Relaxed point defects in GeSe2 (P21/c)

Each is one defect in a periodic cell, named by the atoms that it adds and removes. Nearby atoms may have rearranged, and its site needn't be the most stable one. Unless it was free, the lattice is the bulk crystal's, which may come from another functional.

One interstitial Co atom (CoGe32Se64, charge +2, atomic moments summing to 2.8 μB), relaxed in HSE06:
97
Lattice="6.8346 0 11.8585 7.235 0 -11.8267 0 16.9374 0" pbc="T T T"
Se 7.793 11.144 -10.57
Se 8.34 0.357 -9.55
Ge 5.988 16.919 -9.434
Ge 5.997 11 -9.041
Ge 8.273 2.457 -8.525
Ge 8.299 8.518 -8.2
Se 5.974 8.864 -8.013
Se 6.083 12.654 -7.383
Se 5.186 16.348 -7.29
Se 9.544 10.254 -7.185
Se 6.465 2.788 -7.078
Se 8.866 6.491 -7.075
Se 5.434 10.449 -4.725
Se 7.811 14.242 -4.689
Se 4.754 6.676 -4.579
Se 4.225 14.101 -4.632
Se 11.292 14.163 -4.635
Se 9.066 0.601 -4.487
Se 8.198 4.311 -4.372
Se 8.294 8.107 -3.761
Se 11.828 3.053 -3.571
Ge 5.962 8.474 -3.558
Ge 2.491 2.653 -3.43
Ge 9.511 2.621 -3.339
Se 4.835 2.957 -3.346
Ge 6.025 14.4 -3.161
Ge 2.482 13.771 -3.083
Ge 9.509 13.751 -3.137
Ge 4.881 5.236 -2.754
Ge 11.838 5.267 -2.774
Ge 8.322 5.984 -2.736
Ge 4.738 11.087 -2.559
Ge 11.827 11.116 -2.531
Se 9.501 11.515 -2.403
Ge 8.303 0.003 -2.325
Se 2.432 11.561 -2.286
Se 5.982 16.53 -2.135
Se 6.108 12.724 -1.525
Se 5.183 9.061 -1.405
Se 13.083 12.806 -1.432
Se 1.496 2.184 -1.309
Se 12.222 9.098 -1.349
Se 9.512 15.188 -1.277
Se 8.765 2.02 -1.186
Se 3.084 5.659 -1.188
Se 10.09 5.667 -1.24
Se 6.531 5.792 -1.196
Se 2.501 15.24 -1.221
Co 3.016 3.54 0.243
Se 7.614 11.222 1.247
Se 4.037 11.366 1.237
Se 5.353 14.817 1.174
Se 4.535 1.745 1.313
Se 11.704 1.77 1.324
Se 11.079 11.34 1.307
Se 12.388 14.923 1.267
Se 1.77 7.919 1.43
Se 8.935 7.923 1.416
Se 8.087 4.203 1.48
Se 0.957 4.129 1.576
Se 8.102 0.451 2.038
Se 4.433 5.173 1.983
Ge 5.857 16.79 2.295
Se 11.662 5.445 2.436
Ge 2.231 5.926 2.573
Ge 9.342 5.905 2.572
Ge 5.8 11.004 2.738
Ge 2.268 11.681 2.772
Ge 9.297 11.698 2.818
Ge 8.089 2.56 3.134
Ge 4.563 3.122 3.206
Ge 11.622 3.213 3.17
Ge 4.54 14.28 3.349
Ge 11.602 14.317 3.414
Se 2.218 13.918 3.523
Ge 8.093 8.502 3.555
Se 9.282 13.919 3.601
Se 5.762 8.85 3.701
Se 5.828 12.627 4.441
Se 5.016 16.353 4.439
Se 6.323 2.776 4.689
Se 9.85 2.757 4.662
Se 8.553 6.493 4.709
Se 9.267 10.242 4.658
Se 2.82 2.912 4.756
Se 4.722 6.746 7.24
Se 5.447 10.501 7.179
Se 7.615 14.295 7.236
Se 8.876 0.588 7.39
Se 8.162 4.405 7.372
Se 8.203 8.11 8.284
Ge 5.861 8.51 8.364
Ge 5.794 14.447 8.73
Ge 8.077 5.934 9.151
Ge 8.095 16.915 9.544
Se 5.772 16.594 9.745
Se 6.298 5.662 10.651

One interstitial Co atom (CoGe32Se64, charge +1, atomic moments summing to 1.9 μB), relaxed in HSE06:
97
Lattice="6.8346 0 11.8585 7.235 0 -11.8267 0 16.9374 0" pbc="T T T"
Se 7.796 11.165 -10.577
Se 8.352 0.36 -9.562
Ge 6.009 16.924 -9.447
Ge 6.001 11.001 -9.051
Ge 8.278 2.481 -8.559
Ge 8.305 8.507 -8.211
Se 5.977 8.866 -8.03
Se 6.069 12.652 -7.391
Se 5.197 16.348 -7.304
Se 9.532 10.255 -7.19
Se 6.483 2.747 -7.071
Se 8.853 6.498 -7.065
Se 5.451 10.455 -4.723
Se 7.801 14.231 -4.697
Se 4.765 6.688 -4.584
Se 4.213 14.103 -4.644
Se 11.283 14.165 -4.635
Se 9.079 0.603 -4.482
Se 8.216 4.309 -4.375
Se 8.293 8.105 -3.73
Ge 5.961 8.474 -3.553
Se 11.835 3.05 -3.538
Ge 2.478 2.652 -3.395
Se 4.818 2.994 -3.426
Ge 9.516 2.621 -3.324
Ge 6.011 14.407 -3.173
Ge 9.5 13.749 -3.143
Ge 2.466 13.781 -3.092
Ge 11.831 5.269 -2.754
Ge 4.832 5.246 -2.745
Ge 8.303 5.97 -2.724
Ge 4.731 11.093 -2.565
Ge 11.819 11.114 -2.539
Se 9.491 11.512 -2.407
Ge 8.292 0.003 -2.331
Se 2.422 11.558 -2.318
Se 5.968 16.542 -2.164
Se 6.085 12.739 -1.527
Se 5.166 9.069 -1.406
Se 12.22 9.096 -1.362
Se 13.077 12.804 -1.447
Se 1.566 2.184 -1.255
Se 9.478 15.175 -1.277
Se 8.757 2.009 -1.176
Se 3.054 5.642 -1.189
Se 10.073 5.655 -1.226
Se 6.51 5.777 -1.197
Se 2.487 15.233 -1.228
Co 3.012 3.638 0.315
Se 7.614 11.206 1.236
Se 4.035 11.339 1.233
Se 5.38 14.846 1.189
Se 4.687 1.781 1.267
Se 11.706 1.773 1.333
Se 11.078 11.325 1.296
Se 12.39 14.927 1.255
Se 1.784 7.895 1.435
Se 8.942 7.893 1.421
Se 8.092 4.179 1.5
Se 0.929 4.136 1.564
Se 4.432 5.201 2
Se 8.143 0.401 2.148
Ge 5.842 16.852 2.308
Se 11.673 5.439 2.443
Ge 2.216 5.885 2.581
Ge 9.351 5.875 2.585
Ge 5.803 10.993 2.732
Ge 2.274 11.686 2.77
Ge 9.296 11.689 2.804
Ge 8.108 2.537 3.166
Ge 4.603 3.137 3.169
Ge 11.642 3.207 3.19
Ge 4.573 14.293 3.348
Ge 11.602 14.322 3.4
Se 2.247 13.918 3.522
Ge 8.098 8.483 3.554
Se 9.28 13.912 3.581
Se 5.767 8.837 3.69
Se 5.84 12.611 4.434
Se 5.017 16.346 4.46
Se 9.266 10.236 4.647
Se 6.332 2.792 4.704
Se 9.867 2.799 4.689
Se 2.851 2.87 4.71
Se 8.558 6.484 4.72
Se 4.673 6.739 7.246
Se 5.412 10.492 7.163
Se 7.6 14.281 7.221
Se 8.867 0.594 7.404
Se 8.108 4.381 7.394
Se 8.173 8.106 8.237
Ge 5.838 8.498 8.343
Ge 5.792 14.462 8.725
Ge 8.082 5.938 9.147
Ge 8.102 0.025 9.576
Se 5.774 16.595 9.754
Se 6.291 5.703 10.651

One interstitial Co atom (CoGe32Se64, atomic moments summing to 1.1 μB), relaxed in HSE06:
97
Lattice="6.8346 0 11.8585 7.235 0 -11.8267 0 16.9374 0" pbc="T T T"
Se 7.827 11.194 -10.667
Ge 6.254 16.761 -9.745
Ge 6.003 10.962 -9.19
Ge 8.541 2.586 -8.467
Ge 8.319 8.496 -8.254
Se 5.976 8.806 -8.223
Se 6.04 12.58 -7.502
Se 5.485 16.291 -7.522
Se 9.433 10.287 -7.178
Se 6.636 2.611 -7.071
Se 8.841 6.526 -7.082
Se 4.131 14.139 -4.765
Se 7.691 14.235 -4.765
Se 5.515 10.424 -4.746
Se 11.16 14.092 -4.727
Se 9.041 0.636 -4.462
Se 4.838 6.644 -4.544
Se 8.153 4.311 -4.271
Se 8.314 8.101 -3.609
Ge 5.98 8.465 -3.519
Se 11.805 3.007 -3.398
Se 4.821 3.005 -3.259
Ge 5.894 14.43 -3.252
Ge 2.495 2.636 -3.205
Ge 9.473 2.622 -3.248
Ge 2.373 13.739 -3.237
Ge 9.381 13.724 -3.214
Ge 11.805 5.249 -2.685
Ge 11.692 11.059 -2.665
Ge 4.786 5.286 -2.632
Ge 8.265 5.964 -2.608
Ge 4.681 11.095 -2.638
Se 2.351 11.488 -2.53
Se 9.369 11.483 -2.49
Ge 8.196 16.932 -2.346
Se 5.861 16.566 -2.246
Se 13.01 12.713 -1.6
Se 5.936 12.801 -1.566
Se 12.119 9.069 -1.455
Se 5.109 9.112 -1.415
Se 2.245 15.039 -1.275
Se 9.346 15.121 -1.328
Se 1.43 2.018 -1.138
Se 8.678 1.955 -1.127
Se 10.055 5.617 -1.14
Se 3.006 5.693 -1.141
Se 6.473 5.808 -1.08
Se 12.23 14.811 1.072
Se 11.993 1.772 1.222
Se 7.625 11.233 1.178
Se 11.053 11.296 1.186
Se 4.03 11.374 1.235
Se 5.136 15.061 1.171
Co 1.901 2.003 1.263
Se 4.458 2.01 1.44
Se 9.055 7.829 1.47
Se 2.026 7.982 1.464
Se 8.148 4.168 1.609
Se 1.156 4.335 1.603
Se 1.292 16.715 1.604
Se 7.934 0.398 2.111
Ge 5.602 0.094 2.372
Se 11.762 5.334 2.547
Se 4.837 5.562 2.55
Ge 2.512 5.982 2.629
Ge 9.451 5.83 2.686
Ge 5.833 11.048 2.695
Ge 9.319 11.715 2.739
Ge 2.246 11.674 2.764
Ge 8.155 2.475 3.223
Ge 11.801 3.049 3.177
Ge 11.633 14.299 3.277
Ge 4.476 14.355 3.332
Ge 4.69 3.367 3.384
Se 9.303 13.929 3.542
Ge 8.163 8.494 3.562
Se 2.185 13.868 3.599
Se 5.826 8.888 3.662
Se 5.878 12.722 4.342
Se 4.877 16.373 4.519
Se 9.31 10.289 4.606
Se 10.01 2.554 4.651
Se 6.428 2.714 4.814
Se 8.616 6.524 4.789
Se 2.946 3.191 4.951
Se 5.267 10.402 7.042
Se 7.505 14.271 7.085
Se 4.591 6.628 7.244
Se 8.869 0.612 7.52
Se 8.11 4.318 7.518
Se 8.081 8.088 8.166
Ge 5.742 8.439 8.26
Ge 5.698 14.394 8.597
Ge 8.081 5.965 9.193
Se 5.619 16.527 9.618
Ge 7.954 16.874 9.604
Se 6.272 5.739 10.687

One interstitial Co atom (CoGe32Se64, charge -1, atomic moments summing to 1.9 μB), relaxed in HSE06:
97
Lattice="6.8346 0 11.8585 7.235 0 -11.8267 0 16.9374 0" pbc="T T T"
Se 7.825 11.224 -10.689
Ge 6.275 16.745 -9.859
Ge 6.005 10.987 -9.208
Ge 8.568 2.347 -8.28
Ge 8.309 8.476 -8.287
Se 5.967 8.834 -8.249
Se 5.596 16.318 -7.579
Se 6.054 12.607 -7.525
Se 9.433 10.272 -7.217
Se 8.806 6.529 -7.081
Se 6.585 2.812 -6.899
Se 4.154 14.12 -4.826
Se 7.7 14.229 -4.78
Se 5.546 10.423 -4.748
Se 11.163 14.093 -4.723
Se 9.065 0.66 -4.458
Se 4.845 6.654 -4.542
Se 8.193 4.335 -4.249
Se 8.321 8.106 -3.568
Ge 5.986 8.464 -3.51
Ge 2.475 2.627 -3.262
Se 4.808 3.011 -3.347
Se 11.827 2.994 -3.299
Ge 2.386 13.739 -3.3
Ge 5.887 14.43 -3.285
Ge 9.49 2.632 -3.22
Ge 9.381 13.728 -3.218
Ge 4.677 11.097 -2.655
Ge 11.699 11.069 -2.667
Ge 11.814 5.249 -2.636
Ge 4.78 5.264 -2.648
Ge 8.276 5.968 -2.569
Se 2.349 11.477 -2.598
Se 9.374 11.487 -2.49
Ge 8.18 0.002 -2.365
Se 5.844 16.57 -2.29
Se 13.023 12.72 -1.612
Se 5.915 12.816 -1.581
Se 5.093 9.12 -1.418
Se 12.115 9.085 -1.442
Se 2.182 14.99 -1.32
Se 9.314 15.125 -1.335
Se 8.652 1.946 -1.118
Se 1.527 2.026 -1.146
Se 3.004 5.645 -1.142
Se 10.062 5.633 -1.095
Se 6.456 5.788 -1.08
Se 12.071 14.83 1.037
Se 7.628 11.287 1.184
Se 11.035 11.325 1.188
Se 4.025 11.383 1.217
Se 5.146 15.077 1.186
Co 2.056 1.841 1.288
Se 12.064 1.847 1.271
Se 1.225 16.539 1.263
Se 1.981 7.911 1.439
Se 4.48 2.026 1.494
Se 9.065 7.828 1.459
Se 8.12 4.181 1.612
Se 1.133 4.164 1.715
Se 7.96 0.409 2.14
Ge 5.627 0.109 2.397
Se 11.762 5.346 2.531
Se 4.775 5.564 2.532
Ge 2.424 5.889 2.625
Ge 9.459 5.82 2.676
Ge 5.825 11.062 2.683
Ge 2.243 11.685 2.749
Ge 9.318 11.745 2.76
Ge 8.163 2.496 3.241
Ge 11.849 3.077 3.268
Ge 11.637 14.341 3.275
Ge 4.48 14.364 3.339
Ge 4.662 3.402 3.455
Ge 8.164 8.494 3.543
Se 5.826 8.892 3.62
Se 2.191 13.873 3.604
Se 9.312 13.942 3.617
Se 5.863 12.711 4.351
Se 4.896 16.365 4.542
Se 9.293 10.292 4.605
Se 10.003 2.576 4.678
Se 6.438 2.717 4.829
Se 8.613 6.533 4.775
Se 2.966 3.386 5.052
Se 5.262 10.381 7.043
Se 7.493 14.262 7.045
Se 4.582 6.613 7.277
Se 8.849 0.591 7.484
Se 8.086 4.335 7.489
Se 8.078 8.081 8.193
Ge 5.739 8.427 8.279
Ge 5.714 14.409 8.588
Ge 8.079 5.941 9.198
Se 5.619 16.54 9.599
Ge 7.963 16.898 9.608
Se 6.29 5.733 10.722

One interstitial Co atom (CoGe32Se64, charge +3), relaxed in HSE06:
97
Lattice="6.8346 0 11.8585 7.235 0 -11.8267 0 16.9374 0" pbc="T T T"
Se 7.688 11.103 -10.681
Se 8.204 4.113 -10.137
Ge 5.926 0.007 -9.448
Se 8.267 0.325 -9.352
Ge 5.903 10.879 -9.166
Ge 8.249 2.496 -8.43
Ge 8.316 8.458 -8.214
Se 5.992 8.84 -7.992
Se 5.684 12.577 -7.584
Se 4.83 16.21 -7.478
Se 9.629 10.231 -7.344
Se 8.753 6.502 -6.979
Se 6.452 2.753 -6.92
Se 10.03 2.856 -6.945
Se 7.745 14.321 -4.861
Se 4.191 14.085 -4.775
Se 11.246 14.094 -4.82
Se 5.781 10.434 -4.573
Se 9.009 0.857 -4.489
Se 5.298 6.627 -4.281
Se 8.209 4.637 -3.932
Se 11.863 3.072 -3.369
Ge 2.404 13.745 -3.266
Ge 9.447 13.823 -3.317
Ge 5.967 14.565 -3.337
Ge 9.532 2.744 -3.161
Ge 6.083 8.556 -3.24
Ge 2.642 2.671 -2.991
Se 4.992 3.158 -2.827
Ge 11.762 11.156 -2.663
Ge 11.877 5.283 -2.584
Ge 4.816 11.284 -2.571
Se 2.467 11.465 -2.591
Se 9.437 11.587 -2.554
Ge 8.227 0.089 -2.389
Ge 4.868 5.434 -2.28
Se 5.892 16.664 -2.281
Se 8.262 8.403 -2.153
Ge 8.392 5.969 -2.032
Se 13.066 12.834 -1.625
Se 6.059 12.991 -1.568
Se 12.191 9.165 -1.433
Se 9.434 15.22 -1.436
Se 2.341 15.07 -1.338
Se 4.994 9.177 -1.206
Se 8.751 1.979 -1.075
Se 1.624 1.921 -1.005
Se 3.019 6.044 -1.009
Se 10.271 5.442 -0.798
Se 6.502 6.028 -0.517
Co 7.021 8.473 0.033
Se 7.54 10.913 0.578
Se 3.775 11.506 0.859
Se 11.024 10.893 1.069
Se 5.291 14.965 1.139
Se 12.42 15.03 1.066
Se 9.047 7.767 1.269
Se 11.696 1.882 1.407
Se 4.6 1.719 1.497
Se 1.854 7.781 1.49
Se 7.981 3.953 1.633
Ge 5.652 10.977 2.095
Se 5.78 8.544 2.217
Se 8.148 0.281 2.341
Ge 9.176 11.511 2.338
Ge 5.813 16.856 2.452
Se 4.601 5.352 2.607
Ge 9.221 5.662 2.636
Ge 2.169 11.663 2.644
Se 11.568 5.484 2.662
Ge 2.278 5.79 2.723
Se 9.047 13.79 2.868
Ge 11.396 14.276 3.046
Ge 4.516 14.201 3.227
Ge 11.634 3.204 3.338
Ge 7.96 8.391 3.305
Ge 8.073 2.378 3.401
Ge 4.593 3.118 3.375
Se 2.185 13.871 3.438
Se 5.839 12.308 3.997
Se 8.751 10.32 4.341
Se 8.258 6.513 4.639
Se 5.036 16.09 4.554
Se 9.845 2.859 4.843
Se 6.293 2.621 4.922
Se 5.292 10.447 7.04
Se 7.587 14.199 6.991
Se 4.421 6.713 7.403
Se 9.2 0.733 7.539
Se 8.341 4.363 7.643
Se 8.055 8.105 8.053
Ge 5.732 8.489 8.271
Ge 5.787 14.453 8.498
Ge 8.141 6.064 9.224
Se 5.767 16.622 9.425
Ge 8.107 0.005 9.514
Se 6.356 5.851 10.742
